Relaxed structures: Imma Zn2SnO4(100) [spinel (110)] on P42/nmc ZrO2(100)

1 cell of Zn2SnO4(100) on 3 of ZrO2(100), with [010] along [011]; the film is strained by +3.1% and +0.7% in the plane and −1.8% along its normal. The learned potential PET-MAD placed the film on the substrate, for up to three pairs of terminations. DFT then relaxed up to 6 Å on each side of the interface, with the rest of the substrate held and the rest of the film rigid, and the same atoms of each slab alone.

The interface (130 O, 16 Sn, 32 Zn and 33 Zr atoms), relaxed in r2SCAN+rVV10:
211
Lattice="3.5958 5.2012 0 -7.1917 5.2012 0 0 0 57.6" pbc="T T F"
O -1.799 3.429 7.211
O 1.797 3.429 7.211
O -5.395 6.178 7.156
O -1.799 6.178 7.156
O 1.797 6.178 7.156
O -1.799 8.63 7.211
Zr 0 2.107 7.495
Zr -3.596 7.309 7.495
Zr 0 7.309 7.495
Zr -5.393 4.759 8.761
Zr -1.797 4.759 8.761
Zr 1.799 4.759 8.761
O 0.001 0.749 9.015
O -3.597 3.389 9.048
O -0.001 3.389 9.048
O -3.594 5.95 9.015
O 0.001 5.95 9.015
O -3.597 8.59 9.048
O -5.396 4.185 10.825
O -1.8 4.185 10.825
O 1.796 4.185 10.825
O -1.797 1.598 10.979
Zr 0.003 2.546 10.982
O -5.393 6.799 10.979
O -1.797 6.799 10.979
Zr -3.593 7.747 10.982
Zr 0.003 7.747 10.982
O 0 1.041 12.667
O -3.596 3.642 12.667
O 0 3.642 12.667
Zr -5.394 5.201 12.667
Zr -1.798 5.201 12.667
Zr 1.798 5.201 12.667
O -3.596 6.242 12.667
O 0 6.242 12.667
O -3.596 8.843 12.667
O -1.798 1.56 14.465
Zr -3.596 2.601 14.465
Zr 0 2.601 14.465
O -5.394 4.16 14.465
O -1.798 4.16 14.465
O 1.798 4.16 14.465
O -5.394 6.761 14.465
O -1.798 6.761 14.465
Zr -3.596 7.802 14.465
O 0 1.041 16.263
O -3.596 3.642 16.263
O 0 3.642 16.263
Zr -5.394 5.201 16.263
Zr -1.798 5.201 16.263
Zr 1.798 5.201 16.263
O -3.596 6.242 16.263
O 0 6.242 16.263
O -3.596 8.843 16.263
O -1.798 1.56 18.061
Zr -3.596 2.601 18.061
Zr 0 2.601 18.061
O -5.394 4.16 18.061
O -1.798 4.16 18.061
O 1.798 4.16 18.061
O -5.394 6.761 18.061
O -1.798 6.761 18.061
Zr -3.596 7.802 18.061
O 0 1.041 19.859
O -3.596 3.642 19.859
O 0 3.642 19.859
Zr -5.394 5.201 19.859
Zr -1.798 5.201 19.859
Zr 1.798 5.201 19.859
O -3.596 6.242 19.859
O 0 6.242 19.859
O -3.596 8.843 19.859
O -1.787 1.562 21.58
Zr -3.588 2.597 21.607
O -5.356 4.188 21.642
O -1.723 4.176 21.642
Zr -3.59 7.783 21.634
Zr -0.029 2.622 21.683
O 1.671 4.17 21.69
O -1.783 6.743 21.729
O -5.421 6.809 21.662
O -3.533 3.698 23.331
O -3.577 8.941 23.317
O -0.102 1.11 23.537
Zr 1.841 5.148 23.452
Zr -1.813 5.208 23.489
O -3.625 6.313 23.475
O 0.156 6.329 23.519
Zr -5.462 5.178 23.599
O -0.171 3.692 23.652
Zr -3.609 2.696 25.089
O -1.657 6.651 25.099
Zr -3.635 7.754 25.107
O -5.394 3.945 25.195
O 2.001 4.07 25.234
O -5.461 6.716 25.181
Zr 0.111 2.65 25.402
O -2.472 4.377 25.352
O -1.777 1.742 25.794
O -0.223 4.295 26.691
Zn 1.529 5.253 26.797
Sn -1.913 5.593 26.889
O -3.301 7.159 26.975
O -0.729 6.919 27.866
O 0.634 2.001 28.129
O -2.705 4.398 28.224
O 2.631 4.501 28.166
Zn -1.123 3.253 28.397
Zn -2.295 8.126 28.36
Sn -0.025 0.56 29.49
Sn 1.772 3.139 29.478
O -5.594 4.481 29.471
O -1.677 1.794 29.616
Zn -3.757 5.243 29.625
Zn 0.092 6.279 29.59
O 0.067 4.287 29.674
O -3.69 7.248 29.653
O 0.891 1.816 30.91
O 2.692 4.456 30.919
Zn -0.845 3.094 31.123
O -0.956 7.062 31.127
Zn -2.838 8.408 31.132
O -2.722 4.435 31.164
O -1.898 2.024 32.515
Sn -3.627 3.14 32.515
O -5.352 4.259 32.514
O -0.215 4.464 32.516
Zn 1.631 5.219 32.515
Sn -1.829 5.741 32.515
Zn -5.287 6.265 32.515
O -3.441 7.019 32.515
O -2.717 4.433 33.903
O -0.941 7.05 33.903
Zn -0.931 3.142 33.986
Zn -2.728 8.343 33.985
O 0.858 1.847 34.066
O 2.677 4.432 34.067
Sn -0.031 0.54 35.454
O -1.643 1.818 35.455
Sn 1.767 3.14 35.455
O 0.041 4.259 35.454
O -5.609 4.464 35.456
Zn -3.763 5.219 35.455
Zn 0.107 6.265 35.455
O -3.696 7.225 35.455
O 0.857 1.849 36.843
O 2.677 4.433 36.843
Zn -0.93 3.142 36.925
Zn -2.729 8.343 36.925
O -2.717 4.432 37.007
O -0.94 7.048 37.006
O -1.898 2.024 38.394
Sn -3.627 3.14 38.394
O -5.352 4.259 38.393
O -0.215 4.464 38.395
Zn 1.631 5.219 38.395
Sn -1.829 5.741 38.394
Zn -5.287 6.265 38.395
O -3.441 7.019 38.395
O -2.717 4.433 39.783
O -0.941 7.05 39.783
O 0.858 1.847 39.946
Zn -0.931 3.142 39.865
O 2.677 4.432 39.946
Zn -2.728 8.343 39.864
Sn -0.031 0.54 41.334
O -1.643 1.818 41.334
Sn 1.767 3.14 41.334
O 0.041 4.259 41.333
O -5.609 4.464 41.335
Zn -3.763 5.219 41.334
Zn 0.107 6.265 41.334
O -3.696 7.225 41.334
O 0.857 1.849 42.722
O 2.677 4.433 42.722
Zn -0.93 3.142 42.804
Zn -2.729 8.343 42.805
O -2.717 4.432 42.886
O -0.94 7.048 42.886
O -1.898 2.024 44.274
Sn -3.627 3.14 44.274
O -5.352 4.259 44.273
O -0.215 4.464 44.275
Zn 1.631 5.219 44.274
Sn -1.829 5.741 44.273
Zn -5.287 6.265 44.274
O -3.441 7.019 44.274
O -2.683 4.417 45.624
Zn -0.91 3.145 45.749
O -0.951 7.049 45.657
Zn -2.762 8.374 45.703
O 2.635 4.425 45.813
O 0.851 1.889 45.863
Zn -3.735 5.235 47.12
Sn -0.096 0.544 47.174
O -1.662 1.84 47.233
O -5.588 4.546 47.164
O -3.698 7.212 47.178
Sn 1.793 3.146 47.302
Zn 0.061 6.307 47.302
O 0.071 4.263 47.363
Zn -2.562 8.234 48.486
O 2.936 4.307 48.568
O -2.755 4.603 48.618
O 0.838 1.81 48.651
Zn -1.093 3.355 48.675
O -0.948 7.187 48.726
Zn -5.766 5.652 49.7
Sn -3.553 3.286 49.861
O -1.794 2.662 50.346
O -5.286 4.097 50.438

The strained slab of Imma Zn2SnO4(100) [spinel (110)] alone (64 O, 16 Sn and 32 Zn atoms), relaxed in r2SCAN+rVV10:
112
Lattice="3.5958 5.2012 0 -7.1917 5.2012 0 0 0 38.4" pbc="T T F"
O -0.43 4.516 7.109
O -2.882 7.341 7.293
Sn -1.753 5.851 7.751
Zn 1.157 4.522 7.914
O -2.629 4.483 8.896
Zn -2.395 8.246 8.948
O 0.628 2.06 9.037
O 2.629 4.409 8.961
O -0.746 7.007 8.998
Zn -1.179 3.235 9.161
O -5.618 4.492 10.233
Sn -0.039 0.562 10.297
Zn -3.726 5.193 10.348
Sn 1.788 3.079 10.419
O -3.671 7.218 10.38
O -1.665 1.796 10.456
O 0.088 4.281 10.45
Zn 0.105 6.266 10.523
O 2.712 4.441 11.74
O 0.87 1.79 11.786
Zn -0.875 3.102 11.925
Zn -2.754 8.359 11.872
O -2.721 4.422 11.962
O -0.974 7.068 11.994
O -1.903 2.018 13.341
Sn -3.632 3.134 13.341
O -5.358 4.253 13.339
O -0.22 4.459 13.341
Zn 1.625 5.213 13.341
Sn -1.835 5.735 13.34
Zn -5.293 6.26 13.341
O -3.446 7.014 13.341
O -2.722 4.427 14.729
O -0.947 7.045 14.729
Zn -0.936 3.136 14.811
Zn -2.733 8.338 14.81
O 0.852 1.841 14.892
O 2.671 4.427 14.893
Sn -0.037 0.534 16.28
O -1.648 1.813 16.281
Sn 1.761 3.134 16.28
O 0.036 4.253 16.279
O -5.614 4.459 16.281
Zn -3.768 5.213 16.281
Zn 0.101 6.26 16.28
O -3.701 7.219 16.28
O 0.851 1.843 17.669
O 2.672 4.427 17.669
Zn -0.935 3.136 17.75
O -2.722 4.427 17.832
O -0.945 7.042 17.832
Zn -2.734 8.337 17.751
O -1.903 2.018 19.22
Sn -3.632 3.134 19.22
O -5.358 4.253 19.219
O -0.22 4.459 19.221
Zn 1.625 5.213 19.221
Sn -1.835 5.735 19.22
Zn -5.293 6.26 19.22
O -3.446 7.014 19.22
O -2.722 4.427 20.608
O -0.947 7.045 20.608
Zn -0.936 3.136 20.691
Zn -2.733 8.338 20.69
O 0.852 1.841 20.771
O 2.671 4.427 20.772
Sn -0.037 0.534 22.159
O -1.648 1.813 22.16
Sn 1.761 3.134 22.16
O 0.036 4.253 22.159
O -5.614 4.459 22.161
Zn -3.768 5.213 22.16
Zn 0.101 6.26 22.16
O -3.701 7.219 22.16
O 0.851 1.843 23.548
O 2.672 4.427 23.548
Zn -0.935 3.136 23.63
Zn -2.734 8.337 23.63
O -2.722 4.427 23.712
O -0.945 7.042 23.711
O -1.903 2.018 25.099
Sn -3.632 3.134 25.099
O -5.358 4.253 25.098
O -0.22 4.459 25.1
Zn 1.625 5.213 25.1
Sn -1.835 5.735 25.099
Zn -5.293 6.26 25.1
O -3.446 7.014 25.1
O -2.688 4.411 26.449
O -0.956 7.043 26.483
Zn -2.767 8.368 26.529
Zn -0.915 3.139 26.575
O 2.629 4.419 26.639
O 0.845 1.883 26.689
Zn -3.741 5.229 27.946
Sn -0.101 0.538 28
O -5.593 4.54 27.989
O -3.703 7.206 28.004
O -1.668 1.835 28.058
Sn 1.788 3.141 28.128
Zn 0.055 6.302 28.128
O 0.065 4.257 28.189
Zn -2.567 8.228 29.312
O 2.931 4.301 29.394
O -2.761 4.597 29.444
O 0.833 1.805 29.477
Zn -1.099 3.349 29.5
O -0.953 7.181 29.551
Zn -5.771 5.647 30.526
Sn -3.558 3.28 30.686
O -1.799 2.657 31.172
O -5.292 4.091 31.264

The interface (130 O, 16 Sn, 32 Zn and 33 Zr atoms), relaxed in r2SCAN+rVV10:
211
Lattice="3.5958 5.2012 0 -7.1917 5.2012 0 0 0 57.6" pbc="T T F"
O -5.395 6.178 7.228
O -1.799 6.178 7.228
O 1.797 6.178 7.228
O -1.799 3.429 7.283
O 1.797 3.429 7.283
O -1.799 8.63 7.283
Zr 0 2.107 7.568
Zr -3.596 7.309 7.568
Zr 0 7.309 7.568
Zr -5.393 4.759 8.833
Zr -1.797 4.759 8.833
Zr 1.799 4.759 8.833
O 0.001 0.749 9.087
O -3.597 3.389 9.12
O -0.001 3.389 9.12
O -3.594 5.95 9.087
O 0.001 5.95 9.087
O -3.597 8.59 9.12
O -5.396 4.185 10.897
O -1.8 4.185 10.897
O 1.796 4.185 10.897
O -1.797 1.598 11.052
Zr 0.003 2.546 11.055
O -5.393 6.799 11.052
O -1.797 6.799 11.052
Zr -3.593 7.747 11.055
Zr 0.003 7.747 11.055
O 0 1.041 12.739
O -3.596 3.642 12.739
O 0 3.642 12.739
Zr -5.394 5.201 12.739
Zr -1.798 5.201 12.739
Zr 1.798 5.201 12.739
O -3.596 6.242 12.739
O 0 6.242 12.739
O -3.596 8.843 12.739
O -1.798 1.56 14.537
Zr -3.596 2.601 14.537
Zr 0 2.601 14.537
O -5.394 4.16 14.537
O -1.798 4.16 14.537
O 1.798 4.16 14.537
O -5.394 6.761 14.537
O -1.798 6.761 14.537
Zr -3.596 7.802 14.537
O 0 1.041 16.335
O -3.596 3.642 16.335
O 0 3.642 16.335
Zr -5.394 5.201 16.335
Zr -1.798 5.201 16.335
Zr 1.798 5.201 16.335
O -3.596 6.242 16.335
O 0 6.242 16.335
O -3.596 8.843 16.335
O -1.798 1.56 18.133
Zr -3.596 2.601 18.133
Zr 0 2.601 18.133
O -5.394 4.16 18.133
O -1.798 4.16 18.133
O 1.798 4.16 18.133
O -5.394 6.761 18.133
O -1.798 6.761 18.133
Zr -3.596 7.802 18.133
O 0 1.041 19.931
O -3.596 3.642 19.931
O 0 3.642 19.931
Zr -5.394 5.201 19.931
Zr -1.798 5.201 19.931
Zr 1.798 5.201 19.931
O -3.596 6.242 19.931
O 0 6.242 19.931
O -3.596 8.843 19.931
O -5.373 6.846 21.566
Zr -3.566 7.753 21.634
Zr -0.004 7.768 21.642
Zr 0.033 2.588 21.718
O -5.353 4.2 21.731
O -1.838 4.165 21.749
O -1.785 6.75 21.678
O -1.787 1.55 21.82
O 1.712 4.202 21.772
O -3.537 8.802 23.435
O 0.235 0.94 23.532
O -3.669 3.444 23.47
O -3.596 6.183 23.539
O -0.161 3.533 23.617
Zr 1.9 5.168 23.636
Zr -1.889 4.923 23.686
O -0.107 6.043 23.722
Zr -5.313 4.907 23.772
O -1.633 1.569 24.997
Zr -3.594 7.667 25.082
Zr 0.259 2.385 25.224
O 1.895 3.819 25.224
Zr -0.03 7.442 25.253
O -2.525 3.99 25.439
O -1.863 8.895 25.391
O -5.248 6.453 25.55
O -1.926 6.447 25.635
O -0.478 3.384 27.027
Zn -2.353 5.01 26.975
O 0.713 6.356 27.128
Sn -1.557 2.17 28.339
Sn 0.347 4.754 28.343
O 0.041 0.934 28.374
O -3.135 3.557 28.379
O 2.015 3.625 28.453
O -1.504 5.842 28.509
Zn -5.519 6.989 28.747
Zn -1.113 7.721 28.735
Zn 3.045 4.756 29.709
O -0.639 3.476 29.767
O 1.146 6.097 29.774
Zn -2.358 4.703 29.936
O -4.241 6.068 29.941
O -2.395 8.641 29.928
O 0.34 0.662 31.3
Zn 0.398 2.705 31.316
O 2.262 3.436 31.336
O -3.406 3.634 31.339
Sn -5.126 4.763 31.336
Zn 0.153 6.8 31.35
Sn -3.339 7.366 31.331
O -1.721 6.101 31.359
O -4.212 6.05 32.714
O -2.437 8.667 32.714
Zn -2.426 4.758 32.796
Zn 2.969 4.759 32.795
O -0.637 3.464 32.877
O 1.181 6.049 32.878
O 0.088 0.88 34.266
Sn -1.526 2.157 34.265
O -3.138 3.435 34.266
O 2.001 3.641 34.265
Sn 0.272 4.757 34.265
O -1.454 5.876 34.264
Zn -5.258 6.836 34.266
Zn -1.389 7.882 34.265
O -0.639 3.466 35.654
Zn -2.425 4.759 35.735
Zn 2.968 4.758 35.736
O 1.182 6.05 35.654
O -4.212 6.049 35.817
O -2.435 8.665 35.817
O 0.344 0.675 37.204
Zn 0.409 2.681 37.205
O 2.256 3.435 37.205
O -3.393 3.641 37.205
Sn -5.122 4.757 37.205
O -1.71 6.081 37.206
Zn 0.136 6.836 37.205
Sn -3.324 7.358 37.205
O -4.212 6.05 38.593
O -2.437 8.667 38.593
Zn -2.426 4.758 38.675
Zn 2.969 4.759 38.675
O -0.637 3.464 38.757
O 1.181 6.049 38.757
O 0.088 0.88 40.145
Sn -1.526 2.157 40.144
O -3.138 3.435 40.145
O 2.001 3.641 40.145
Sn 0.272 4.757 40.145
O -1.454 5.876 40.144
Zn -5.258 6.836 40.145
Zn -1.389 7.882 40.145
O -0.639 3.466 41.533
O 1.182 6.05 41.533
Zn -2.425 4.759 41.615
Zn 2.968 4.758 41.615
O -4.212 6.049 41.697
O -2.435 8.665 41.696
O 0.344 0.675 43.083
Zn 0.409 2.681 43.085
O 2.256 3.435 43.085
O -3.393 3.641 43.084
Sn -5.122 4.757 43.084
O -1.71 6.081 43.085
Zn 0.136 6.836 43.085
Sn -3.324 7.358 43.084
O -4.212 6.05 44.473
O -2.437 8.667 44.473
O -0.637 3.464 44.636
Zn -2.426 4.758 44.555
Zn 2.969 4.759 44.554
O 1.181 6.049 44.636
O 0.092 0.899 46.024
Sn -1.54 2.164 46.006
O -3.146 3.428 46.018
O 1.991 3.636 46.023
Sn 0.264 4.766 46.014
O -1.46 5.873 46.024
Zn -5.211 6.797 46.04
Zn -1.432 7.919 46.078
O -0.629 3.456 47.402
Zn 3.077 4.693 47.411
O 1.194 6.048 47.397
Zn -2.411 4.778 47.616
O -4.267 6.097 47.623
O -2.466 8.693 47.659
Zn -0.082 7.021 48.535
Zn 0.573 2.545 48.627
O -3.391 3.616 48.906
O -1.666 6.128 48.897
O 0.234 0.728 48.998
O 2.154 3.498 48.997
Sn -5.032 4.761 49.13
Sn -3.294 7.291 49.125
Zn 3.034 4.68 50.186
O -4.357 6.161 50.352
O -2.598 8.791 50.389

The strained slab of Imma Zn2SnO4(100) [spinel (110)] alone (64 O, 16 Sn and 32 Zn atoms), relaxed in r2SCAN+rVV10:
112
Lattice="3.5958 5.2012 0 -7.1917 5.2012 0 0 0 38.4" pbc="T T F"
O -0.8 3.602 7.489
O 1.041 6.168 7.522
Zn -2.375 4.7 7.673
Sn 0.354 4.775 8.749
Sn -1.502 2.109 8.753
O -3.229 3.504 8.882
O -1.557 5.929 8.879
O 0.124 0.949 8.978
O 1.992 3.631 8.971
Zn -1.207 7.743 9.273
Zn -5.483 7.038 9.374
O -0.665 3.502 10.224
Zn 2.987 4.786 10.258
O 1.117 6.116 10.251
Zn -2.314 4.702 10.464
O -4.202 6.059 10.485
O -2.425 8.666 10.477
O 0.341 0.682 11.848
Zn 0.359 2.734 11.804
Zn 0.183 6.809 11.841
O 2.247 3.433 11.852
O -3.405 3.649 11.851
Sn -5.129 4.776 11.864
O -1.707 6.114 11.85
Sn -3.336 7.376 11.872
O -4.213 6.061 13.239
O -2.438 8.678 13.239
Zn -2.427 4.769 13.321
Zn 2.968 4.77 13.321
O -0.638 3.475 13.402
O 1.181 6.06 13.403
O 0.087 0.891 14.791
Sn -1.527 2.168 14.79
O -3.139 3.446 14.791
O 2 3.651 14.79
Sn 0.271 4.768 14.79
O -1.455 5.887 14.789
Zn -5.259 6.847 14.791
Zn -1.389 7.893 14.791
O -0.64 3.477 16.179
O 1.181 6.061 16.179
Zn -2.426 4.77 16.26
Zn 2.967 4.769 16.261
O -4.213 6.06 16.343
O -2.436 8.676 16.342
O 0.343 0.685 17.729
Zn 0.408 2.692 17.73
O 2.255 3.446 17.73
O -3.394 3.651 17.73
Sn -5.123 4.768 17.73
O -1.711 6.092 17.731
Zn 0.135 6.847 17.731
Sn -3.325 7.369 17.73
O -4.213 6.061 19.118
O -2.438 8.678 19.118
Zn -2.427 4.769 19.201
Zn 2.968 4.77 19.2
O -0.638 3.475 19.282
O 1.181 6.06 19.282
O 0.087 0.891 20.671
Sn -1.527 2.168 20.67
O -3.139 3.446 20.67
O 2 3.651 20.67
Sn 0.271 4.768 20.67
O -1.455 5.887 20.669
Zn -5.259 6.847 20.67
Zn -1.389 7.893 20.67
O -0.64 3.477 22.058
Zn -2.426 4.77 22.14
Zn 2.967 4.769 22.14
O 1.181 6.061 22.058
O -4.213 6.06 22.222
O -2.436 8.676 22.221
O 0.343 0.685 23.608
Zn 0.408 2.692 23.61
O 2.255 3.446 23.61
O -3.394 3.651 23.61
Sn -5.123 4.768 23.609
O -1.711 6.092 23.61
Zn 0.135 6.847 23.61
Sn -3.325 7.369 23.609
O -4.213 6.061 24.998
O -2.438 8.678 24.998
Zn -2.427 4.769 25.08
Zn 2.968 4.77 25.079
O -0.638 3.475 25.161
O 1.181 6.06 25.162
O 0.091 0.91 26.549
Sn -1.54 2.175 26.531
O -3.147 3.439 26.543
O 1.99 3.647 26.548
Sn 0.263 4.776 26.539
O -1.461 5.883 26.549
Zn -5.211 6.808 26.565
Zn -1.433 7.93 26.603
O -0.63 3.466 27.927
Zn 3.076 4.704 27.936
O 1.193 6.059 27.922
Zn -2.412 4.789 28.141
O -4.268 6.108 28.148
O -2.467 8.704 28.184
Zn -0.082 7.032 29.061
Zn 0.572 2.555 29.152
O -3.391 3.627 29.431
O -1.667 6.139 29.422
O 0.233 0.739 29.523
O 2.153 3.509 29.522
Sn -3.295 7.302 29.65
Sn -5.033 4.772 29.655
Zn 3.033 4.691 30.712
O -4.358 6.172 30.878
O -2.599 8.802 30.914
